Relaxed surfaces of CdGe2Te3 (Immm)

Miller indices refer to the conventional cell with roughly a = 4.2 Å, b = 6.0 Å, c = 12.7 Å. A slab's termination, or an adsorbate's site, needn't be the most stable one. Unless it was free, the lattice is the bulk crystal's, which may come from another functional.

A (103) slab (3 Cd, 6 Ge and 9 Te atoms), relaxed in RPBE with the first 6 atoms held:
18
Lattice="6.0681 0 0 -3.034 9.2121 0 0 0 20.6254" pbc="T T F"
Ge 0 2.967 10.305
Te 0 5.994 10.261
Ge 3.034 6.054 10.321
Cd 0 9.116 10.313
Te 3.034 9.116 10.313
Te 3.034 3.027 10.365
Te 0 3.042 7.224
Te 0 9.095 7.188
Cd 3.034 2.792 7.292
Te 3.034 6.109 7.271
Ge 0 5.869 7.455
Ge 3.034 8.929 7.465
Ge 0 0.091 13.16
Ge 3.034 3.152 13.171
Cd 0 6.228 13.334
Te 0 2.912 13.355
Te 3.034 5.978 13.401
Te 0 9.138 13.437

A (103) slab with H added as an adsorbate (3 Cd, 6 Ge, 1 H and 9 Te atoms), relaxed in RPBE with the first 12 atoms held:
19
Lattice="6.0681 0 0 -3.034 9.2121 0 0 0 20.6254" pbc="T T F"
Te 0 9.095 5.938
Cd 3.034 2.792 6.042
Te 0 3.042 5.974
Te 3.034 6.109 6.021
Ge 0 5.869 6.205
Ge 3.034 8.929 6.215
Te 0 5.994 9.011
Ge 0 2.967 9.055
Te 3.034 3.027 9.115
Ge 3.034 6.054 9.071
Cd 0 9.116 9.063
Te 3.034 9.116 9.063
Ge 3.09 3.227 11.926
Cd 0.027 6.281 12.142
Te -0.008 3.057 12.175
Te 3.046 5.997 12.151
Te -0.044 9.179 12.255
Ge 0.157 0.343 12.703
H 0.186 0.41 14.296

A (103) slab with H added as an adsorbate (3 Cd, 6 Ge, 1 H and 9 Te atoms), relaxed in RPBE with the first 12 atoms held:
19
Lattice="6.0681 0 0 -3.034 9.2121 0 0 0 20.6254" pbc="T T F"
Te 0 9.095 5.938
Cd 3.034 2.792 6.042
Te 0 3.042 5.974
Te 3.034 6.109 6.021
Ge 0 5.869 6.205
Ge 3.034 8.929 6.215
Te 0 5.994 9.011
Ge 0 2.967 9.055
Te 3.034 3.027 9.115
Ge 3.034 6.054 9.071
Cd 0 9.116 9.063
Te 3.034 9.116 9.063
Ge 3.146 3.167 11.931
Ge 3.032 9.087 11.926
Cd 0.066 5.892 12.147
Te -0.13 2.904 12.182
Te 3.047 6.062 12.195
Te -0.162 9.067 12.378
H 2.77 0.046 14.058

A (103) slab with H added as an adsorbate (3 Cd, 6 Ge, 1 H and 9 Te atoms), relaxed in RPBE with the first 12 atoms held:
19
Lattice="6.0681 0 0 -3.034 9.2121 0 0 0 20.6254" pbc="T T F"
Te 0 9.095 5.938
Cd 3.034 2.792 6.042
Te 0 3.042 5.974
Te 3.034 6.109 6.021
Ge 0 5.869 6.205
Ge 3.034 8.929 6.215
Te 0 5.994 9.011
Ge 0 2.967 9.055
Te 3.034 3.027 9.115
Ge 3.034 6.054 9.071
Cd 0 9.116 9.063
Te 3.034 9.116 9.063
Ge 2.728 3.286 11.859
Ge 2.925 8.978 11.919
Te 0.073 2.941 12.168
Cd -0.108 5.857 12.175
Te 0.167 8.856 12.242
H 3.118 1.695 12.328
Te 2.999 6.166 12.281

A (103) slab (3 Cd, 6 Ge and 9 Te atoms), relaxed in RPBE with the first 12 atoms held:
18
Lattice="6.0681 0 0 -3.034 9.2121 0 0 0 20.6254" pbc="T T F"
Te 0 9.095 5.938
Cd 3.034 2.792 6.042
Te 0 3.042 5.974
Te 3.034 6.109 6.021
Ge 0 5.869 6.205
Ge 3.034 8.929 6.215
Te 0 5.994 9.011
Ge 0 2.967 9.055
Te 3.034 3.027 9.115
Ge 3.034 6.054 9.071
Cd 0 9.116 9.063
Te 3.034 9.116 9.063
Ge 3.187 2.844 11.944
Ge -2.864 8.911 11.911
Cd 0.151 5.816 12.095
Te -0.049 9.112 12.11
Te -0.094 2.913 12.163
Te 3.117 6.13 12.174
